Relaxed surfaces of BiOI (P4/nmm)

Miller indices refer to the conventional cell with roughly a = 4.0 Å, c = 9.2 Å. A slab's termination, or an adsorbate's site, needn't be the most stable one. Unless it was free, the lattice is the bulk crystal's, which may come from another functional.

A (001) slab (6 Bi, 6 I and 6 O atoms), relaxed in r2SCAN+rVV10 with the first 6 atoms held:
18
Lattice="3.9937 0 0 0 3.9937 0 0 0 39.3148" pbc="T T F"
I 2.995 2.995 16.589
Bi 0.998 0.998 18.439
O 2.995 0.998 19.657
O 0.998 2.995 19.657
Bi 2.995 2.995 20.876
I 0.998 0.998 22.726
I 2.995 2.995 7.23
Bi 0.998 0.998 9.08
O 2.995 0.998 10.299
O 0.998 2.995 10.299
Bi 2.995 2.995 11.518
I 0.998 0.998 13.367
I 2.995 2.995 25.947
Bi 0.998 0.998 27.797
O 2.995 0.998 29.016
O 0.998 2.995 29.016
Bi 2.995 2.995 30.235
I 0.998 0.998 32.085
